Relaxed point defects in SiN3Al3C (P3m1)

Each is one defect in a periodic cell, named by the atoms that it adds and removes. Nearby atoms may have rearranged, and its site needn't be the most stable one. Unless it was free, the lattice is the bulk crystal's, which may come from another functional.

Sc in place of one Si atom (Al36C12N36ScSi11, charge -1), relaxed in r2SCAN:
96
Lattice="0 0 10.0105 9.2929 5.3653 0 0 10.7306 0" pbc="T T T"
N 1.545 2.692 1.809
N 4.642 2.68 1.811
N 0 5.369 1.811
N 3.097 5.364 1.823
N 6.188 5.357 1.809
N 1.559 8.045 1.81
N 4.65 8.045 1.811
N 7.747 8.058 1.81
N 3.105 10.722 1.81
N 6.195 10.73 1.823
N 7.733 13.411 1.81
N 0.001 0 2
Al -0.001 1.794 2.443
Al 3.09 1.784 2.398
Al 1.546 4.476 2.414
Al 4.642 4.466 2.414
Al 7.739 4.468 2.442
Al 6.201 7.149 2.399
Al -0.001 7.161 2.398
Al 3.102 7.152 2.413
Al 1.554 9.833 2.443
Al 4.649 9.832 2.414
Al 7.745 9.841 2.414
Al 6.189 12.518 2.414
N -0.001 1.809 4.33
N 3.098 1.789 4.285
N 1.548 4.478 4.295
N 4.64 4.467 4.295
N 7.725 4.46 4.33
N -0.001 7.153 4.285
N 3.103 7.15 4.294
N 6.194 7.154 4.285
N 1.566 9.825 4.33
N 4.652 9.832 4.295
N 7.744 9.843 4.294
N 6.188 12.515 4.295
Al -0.001 0 4.919
Al 1.557 2.691 4.92
Al 4.644 2.681 4.923
Al -0.001 5.367 4.923
Al 3.097 5.365 4.923
Al 6.183 5.368 4.92
Al 1.551 8.035 4.92
Al 4.648 8.047 4.922
Al 7.735 8.056 4.921
Al 3.11 10.733 4.92
Al 6.195 10.73 4.922
Al 7.74 13.401 4.92
N 0 -0.001 6.828
N 1.569 2.695 6.787
N 4.65 2.685 6.802
N 0 5.361 6.803
N 3.098 5.365 6.798
N 6.174 5.376 6.788
N 1.55 8.024 6.787
N 4.642 8.05 6.803
N 7.724 8.061 6.788
N 3.119 10.741 6.787
N 6.196 10.731 6.798
N 7.743 13.39 6.788
Al 0 1.827 7.413
Al 3.098 1.788 7.435
Al 1.552 4.475 7.442
Al 4.641 4.471 7.442
Al 7.709 4.451 7.414
Al 3.099 7.149 7.442
Al -0.001 7.152 7.435
Al 6.193 7.154 7.435
Al 1.583 9.816 7.413
Al 4.651 9.837 7.442
Al 7.741 9.84 7.442
Al 6.192 12.514 7.442
C 7.542 4.354 9.367
C 9.291 7.388 9.365
C 1.75 9.716 9.365
C 1.559 4.514 9.464
C 4.601 4.46 9.464
C 3.13 7.117 9.464
C 6.204 7.148 9.46
C 4.691 9.825 9.464
C 7.73 9.881 9.465
C 3.086 12.51 9.461
C 6.16 12.486 9.464
C 9.292 12.531 9.46
Sc 0.001 0.001 9.923
Si 1.542 2.727 9.976
Si 4.633 2.676 9.989
Si 6.16 5.336 9.976
Si 0 5.38 9.989
Si 3.096 5.364 10.003
Si 1.591 8.028 9.976
Si 4.658 8.041 9.989
Si 7.749 8.093 9.976
Si 3.132 10.7 9.976
Si 6.195 10.73 10.003
Si 7.7 13.397 9.976

Sc in place of one Si atom (Al36C12N36ScSi11, charge +1, atomic moments summing to 1.3 μB), relaxed in r2SCAN:
96
Lattice="0 0 10.0105 9.2929 5.3653 0 0 10.7306 0" pbc="T T T"
Si 1.577 2.735 0.003
Si 6.124 5.381 0.014
Si 1.577 7.992 0.005
Si 7.711 8.099 0.006
Si 3.157 10.733 0.004
Si 7.72 13.343 0.013
N 1.546 2.688 1.816
N 4.645 2.682 1.81
N 0 5.367 1.81
N 3.1 5.365 1.815
N 6.192 5.362 1.82
N 1.553 8.044 1.816
N 4.648 8.048 1.809
N 7.742 8.053 1.817
N 3.101 10.726 1.816
N 6.196 10.732 1.815
N 7.739 13.412 1.819
N 9.287 5.361 1.886
Al 3.096 1.788 2.42
Al 1.547 4.478 2.426
Al 4.641 4.465 2.428
Al 9.291 7.145 2.438
Al 0.001 7.151 2.424
Al 3.105 7.153 2.426
Al 6.193 7.157 2.424
Al 1.541 9.838 2.439
Al 4.651 9.831 2.427
Al 7.747 9.843 2.426
Al 6.187 12.517 2.428
Al 7.748 4.474 2.451
N -0.001 1.794 4.327
N 3.099 1.79 4.293
N 1.548 4.476 4.297
N 4.642 4.468 4.299
N 7.738 4.468 4.335
N 3.102 7.152 4.297
N 6.191 7.155 4.295
N 1.554 9.833 4.327
N 4.651 9.834 4.298
N 7.745 9.841 4.297
N 6.19 12.516 4.299
N 9.292 12.514 4.295
Al 0.002 0.001 4.935
Al 1.56 2.692 4.916
Al 4.646 2.682 4.925
Al 0.001 5.363 4.926
Al 3.097 5.366 4.923
Al 6.18 5.372 4.917
Al 1.551 8.034 4.915
Al 4.645 8.049 4.926
Al 7.733 8.057 4.915
Al 3.111 10.736 4.915
Al 6.196 10.729 4.923
Al 7.742 13.397 4.917
N 1.569 2.695 6.79
N 4.651 2.685 6.804
N 0.001 5.36 6.806
N 3.098 5.367 6.797
N 6.175 5.376 6.791
N 1.55 8.026 6.788
N 4.642 8.052 6.806
N 7.726 8.059 6.789
N 3.119 10.742 6.789
N 6.197 10.729 6.798
N 7.743 13.389 6.792
N 0.003 0.001 6.877
Al 7.699 4.444 7.348
Al 0.001 1.847 7.368
Al 3.104 1.792 7.426
Al 1.555 4.48 7.428
Al 4.635 4.471 7.423
Al 0.002 7.145 7.426
Al 3.102 7.147 7.426
Al 6.189 7.159 7.426
Al 1.6 9.808 7.366
Al 4.657 9.837 7.428
Al 7.74 9.842 7.425
Al 6.189 12.508 7.423
C 7.472 4.314 9.356
C 9.289 7.426 9.366
C 1.786 9.695 9.365
C 3.089 1.785 9.462
C 1.562 4.51 9.457
C 4.622 4.459 9.452
C 3.123 7.131 9.453
C 0.003 7.158 9.462
C 6.201 7.156 9.462
C 4.685 9.828 9.457
C 7.738 9.867 9.453
C 6.17 12.5 9.453
Sc 9.286 5.361 9.794
Si 4.637 2.678 10.002
Si 0.002 5.369 10
Si 3.096 5.366 10.009
Si 4.651 8.047 10
Si 6.193 10.729 10.009

Sc in place of one Si atom (Al36C12N36ScSi11, atomic moments summing to 0.7 μB), loosely relaxed in r2SCAN:
96
Lattice="0 0 10.0105 9.2929 5.3653 0 0 10.7306 0" pbc="T T T"
N 1.543 2.691 1.817
N 3.096 5.36 1.818
N 6.19 5.357 1.811
N 1.553 8.04 1.813
N 4.646 8.043 1.81
N 7.74 8.054 1.816
N 3.103 10.722 1.816
N 6.192 10.73 1.818
N 9.289 10.731 1.81
N 4.64 13.407 1.811
N 7.735 13.412 1.811
N 0.015 0.013 1.941
Al 1.544 4.48 2.424
Al 4.645 4.464 2.418
Al 7.753 4.476 2.423
Al 3.102 7.147 2.419
Al 6.192 7.143 2.412
Al 1.548 9.832 2.445
Al 4.651 9.827 2.422
Al 7.742 9.843 2.421
Al 3.094 12.515 2.416
Al 6.191 12.52 2.418
Al 9.285 12.522 2.409
Al 9.289 7.156 2.453
N 3.097 1.788 4.293
N 1.546 4.477 4.298
N 4.642 4.466 4.296
N 7.735 4.466 4.32
N 3.101 7.148 4.294
N 6.19 7.152 4.29
N 9.29 7.169 4.335
N 1.56 9.827 4.33
N 4.65 9.831 4.297
N 7.741 9.842 4.295
N 6.189 12.517 4.295
N 9.289 12.515 4.289
Al 1.558 2.692 4.92
Al 4.647 2.682 4.925
Al 3.099 5.363 4.921
Al 6.187 5.365 4.92
Al 1.549 8.03 4.915
Al 4.644 8.045 4.924
Al 7.727 8.057 4.916
Al 3.109 10.733 4.919
Al 6.193 10.733 4.921
Al 9.29 10.731 4.924
Al 7.74 13.406 4.919
Al 9.291 16.093 4.927
N 1.567 2.696 6.792
N 3.099 5.363 6.796
N 6.18 5.372 6.792
N 1.548 8.019 6.783
N 4.639 8.049 6.804
N 7.718 8.062 6.786
N 3.116 10.739 6.79
N 6.192 10.732 6.796
N 9.29 10.724 6.804
N 4.648 13.413 6.805
N 7.743 13.396 6.791
N 0.003 0.001 6.851
Al 1.553 4.48 7.431
Al 4.642 4.469 7.436
Al 3.098 7.143 7.433
Al 6.187 7.152 7.431
Al 9.285 7.202 7.365
Al 1.588 9.804 7.377
Al 4.652 9.835 7.432
Al 7.734 9.843 7.43
Al 3.1 12.519 7.431
Al 6.192 12.514 7.435
Al 9.289 12.514 7.431
Al 7.706 15.179 7.424
C 9.273 7.467 9.349
C 7.588 4.38 9.393
C 1.782 9.678 9.357
C 1.553 4.511 9.457
C 4.613 4.454 9.461
C 3.12 7.113 9.458
C 6.192 7.144 9.46
C 4.683 9.82 9.458
C 7.727 9.871 9.455
C 3.079 12.505 9.466
C 6.17 12.493 9.461
C 9.288 12.521 9.46
Sc 0.061 0.049 9.856
Si 1.569 2.74 10.009
Si 6.169 5.337 9.987
Si 3.103 5.353 10.005
Si 1.577 7.991 9.998
Si 4.647 8.034 9.994
Si 7.696 8.101 10.005
Si 3.148 10.71 10.004
Si 6.186 10.737 10.006
Si 9.285 10.741 9.995
Si 4.639 13.404 9.996
Si 7.711 13.403 9.986
